Relaxed crystal structures

CrHfO5 (R-3m), relaxed in r2SCAN+rVV10:
{"group": "R-3m", "cell": {"a": 5.881, "c": 20.604}, "sites": [["Cr", "6c", 0, 0, 0.0842], ["Hf", "6c", 0, 0, 0.3784], ["O", "3a", 0, 0, 0], ["O", "9e", 0.5, 0, 0], ["O", "18h", 0.1509, 0.8491, 0.1089]]}

CrHfO5 (Pnma), relaxed in r2SCAN+rVV10:
{"group": "Pnma", "cell": {"a": 12.082, "b": 5.676, "c": 7.154}, "sites": [["Hf", "4c", 0.0574, 0.25, 0.153], ["Cr", "4c", 0.154, 0.75, 0.471], ["O", "4a", 0, 0, 0], ["O", "8d", 0.129, 0.9859, 0.3494], ["O", "4c", 0.2151, 0.25, 0.035], ["O", "4c", 0.9244, 0.25, 0.3413]]}

CrHfO5 (Pnma), relaxed in r2SCAN+rVV10:
{"group": "Pnma", "cell": {"a": 7.666, "b": 6.937, "c": 7.381}, "sites": [["Hf", "4c", 0.1062, 0.25, 0.2771], ["Cr", "4c", 0.8814, 0.25, 0.8414], ["O", "4c", 0.3511, 0.25, 0.188], ["O", "4c", 0.0384, 0.25, 0.9907], ["O", "4c", 0.697, 0.25, 0.9559], ["O", "8d", 0.1093, 0.9447, 0.2833]]}

CrHfO5 (P4/n), relaxed in r2SCAN+rVV10:
{"group": "P4/n", "origin": 2, "cell": {"a": 6.799, "c": 3.994}, "sites": [["Hf", "2c", 0.25, 0.25, 0.7514], ["Cr", "2b", 0.25, 0.75, 0.5], ["O", "2c", 0.25, 0.25, 0.2425], ["O", "8g", 0.2993, 0.5579, 0.733]]}

CrHfO5 (P41212), relaxed in r2SCAN+rVV10:
{"group": "P4_12_12", "cell": {"a": 10.142, "c": 4.041}, "sites": [["Cr", "4a", 0.2135, 0.2135, 0], ["Hf", "4a", 0.5919, 0.5919, 0], ["O", "4a", 0.4466, 0.4466, 0], ["O", "8b", 0.0716, 0.2226, 0.1965], ["O", "8b", 0.1624, 0.7282, 0.996]]}

CrHfO5 (I212121), relaxed in r2SCAN+rVV10:
{"group": "I2_12_12_1", "cell": {"a": 11.539, "b": 9.331, "c": 3.902}, "sites": [["Hf", "4a", 0.3703, 0, 0.25], ["Cr", "4c", 0, 0.25, 0.2244], ["O", "4a", 0.1925, 0, 0.25], ["O", "8d", 0.5099, 0.1071, 0.5287], ["O", "8d", 0.3879, 0.221, 0.0248]]}

CrHfO5 (C2), relaxed in r2SCAN+rVV10:
{"group": "C2", "cell": {"a": 14.826, "b": 4.03, "c": 6.067, "beta": 100.11}, "sites": [["Hf", "4c", 0.1859, 0, 0.829], ["Cr", "4c", 0.3986, 0.2362, 0.7083], ["O", "4c", 0.293, -0.0044, 0.1194], ["O", "4c", 0.3046, 0.0072, 0.6729], ["O", "4c", 0.4009, 0.4638, 0.9389], ["O", "4c", 0.3952, 0.4683, 0.4756], ["O", "4c", 0.4861, 0.0104, 0.7389]]}

CrHfO5 (C2221), relaxed in r2SCAN+rVV10:
{"group": "C222_1", "cell": {"a": 8.263, "b": 10.582, "c": 3.992}, "sites": [["Hf", "4a", 0.165, 0, 0], ["Cr", "4b", 0, 0.2945, 0.25], ["O", "4a", 0.8939, 0, 0], ["O", "8c", 0.1019, 0.2017, 0.0055], ["O", "8c", 0.1241, 0.3853, 0.4657]]}

CrHfO5 (C2/m), relaxed in r2SCAN+rVV10:
{"group": "C2/m", "cell": {"a": 8.295, "b": 10.616, "c": 3.98, "beta": 92.04}, "sites": [["Hf", "4i", 0.1659, 0, 0.7566], ["Cr", "4g", 0, 0.2936, 0], ["O", "4i", 0.8939, 0, 0.7438], ["O", "8j", 0.1005, 0.2014, 0.7602], ["O", "8j", 0.1245, 0.3842, 0.224]]}

CrHfO5 (Pnnm), relaxed in r2SCAN+rVV10:
{"group": "Pnnm", "cell": {"a": 8.25, "b": 3.98, "c": 10.614}, "sites": [["Hf", "4g", 0.1666, 0.742, 0], ["Cr", "4e", 0, 0, 0.2935], ["O", "4g", 0.8936, 0.7522, 0], ["O", "8h", 0.1028, 0.7565, 0.2008], ["O", "8h", 0.123, 0.2212, 0.3836]]}

CrHfO5 (P21), relaxed in r2SCAN+rVV10:
{"group": "P2_1", "cell": {"a": 13.374, "b": 3.997, "c": 6.652, "beta": 103.81}, "sites": [["Hf", "2a", 0.0838, 0.03, 0.1614], ["Cr", "2a", 0.1489, 0.3219, 0.7035], ["O", "2a", 0.9501, 0.0345, 0.8953], ["O", "2a", 0.1552, 0.0767, 0.9015], ["O", "2a", 0.0477, 0.5517, 0.691], ["O", "2a", 0.2546, 0.5481, 0.7436], ["O", "2a", 0.1381, 0.1146, 0.4852], ["Hf", "2a", 0.5815, 0.9623, 0.1657], ["Cr", "2a", 0.6485, 0.1743, 0.7058], ["O", "2a", 0.447, 0.9587, 0.893], ["O", "2a", 0.6503, 0.9286, 0.9007], ["O", "2a", 0.5518, 0.4248, 0.6936], ["O", "2a", 0.758, 0.3785, 0.7426], ["O", "2a", 0.6318, -0.0495, 0.4915]]}

CrHfO5 (P21212), relaxed in r2SCAN+rVV10:
{"group": "P2_12_12", "cell": {"a": 21.028, "b": 4.002, "c": 8.23}, "sites": [["Hf", "2a", 0, 0, 0.6635], ["Hf", "2b", 0, 0.5, 0.3345], ["O", "2a", 0, 0, 0.3985], ["O", "2b", 0, 0.5, 0.6063], ["Cr", "4c", 0.1473, 0.2385, 0.4998], ["O", "4c", 0.1012, 0.9833, 0.597], ["O", "4c", 0.1009, 0.4705, 0.3893], ["O", "4c", 0.1882, 0.4637, 0.63], ["O", "4c", 0.1968, 1.0344, 0.3805], ["Hf", "4c", 0.2522, 0.0422, 0.1641], ["O", "4c", 0.2499, 0.0467, 0.8944], ["Cr", "4c", 0.3987, 0.3432, -0.002], ["O", "4c", 0.3528, 0.0909, 0.0986], ["O", "4c", 0.3503, 0.5767, 0.8945], ["O", "4c", 0.4418, 0.5674, 0.1254], ["O", "4c", 0.4474, 0.1427, 0.8755]]}

CrHfO5 (Pnna), relaxed in r2SCAN+rVV10:
{"group": "Pnna", "cell": {"a": 8.292, "b": 3.99, "c": 10.569}, "sites": [["Cr", "4c", 0.25, 0, 0.0447], ["Hf", "4d", 0.5855, 0.25, 0.25], ["O", "4d", 0.8556, 0.25, 0.25], ["O", "8e", 0.1244, 0.71, 0.364], ["O", "8e", 0.1503, 0.25, 0.5474]]}

CrHfO5 (P-1), relaxed in r2SCAN+rVV10:
{"group": "P-1", "cell": {"a": 7.557, "b": 7.861, "c": 7.92, "alpha": 60.55, "beta": 66.82, "gamma": 68.24}, "sites": [["Cr", "2i", 0.1327, 0.2618, 0.4142], ["Cr", "2i", 0.2096, 0.7543, 0.8892], ["Hf", "2i", 0.296, 0.9292, 0.1767], ["Hf", "2i", 0.3142, 0.4102, 0.6805], ["O", "2i", -0.0007, 0.5324, 0.7209], ["O", "2i", 0.0277, 0.8654, 0.4102], ["O", "2i", 0.031, 0.1591, 0.0754], ["O", "2i", 0.2556, 0.3195, 0.5032], ["O", "2i", 0.2782, 0.5326, 0.8722], ["O", "2i", 0.284, 0.1395, 0.2748], ["O", "2i", 0.2771, 0.7456, 0.072], ["O", "2i", 0.3149, 0.9035, 0.684], ["O", "2i", 0.3817, 0.6606, 0.4215], ["O", "2i", 0.3984, 0.1292, 0.8834]]}

CrThO5 (Pbcn), no spin, relaxed in r2SCAN+rVV10:
{"group": "Pbcn", "cell": {"a": 8.575, "b": 13.131, "c": 8.173}, "sites": [["Cr", "8d", 0.0833, 0.1652, 0.0016], ["Th", "8d", 0.1731, 0.4477, 0.1169], ["O", "8d", 0.0694, 0.2863, 0.0525], ["O", "8d", 0.0963, 0.4822, 0.3765], ["O", "8d", 0.0889, 0.1103, 0.4924], ["O", "8d", 0.1595, 0.1537, 0.8214], ["O", "8d", 0.1981, 0.1065, 0.1325]]}
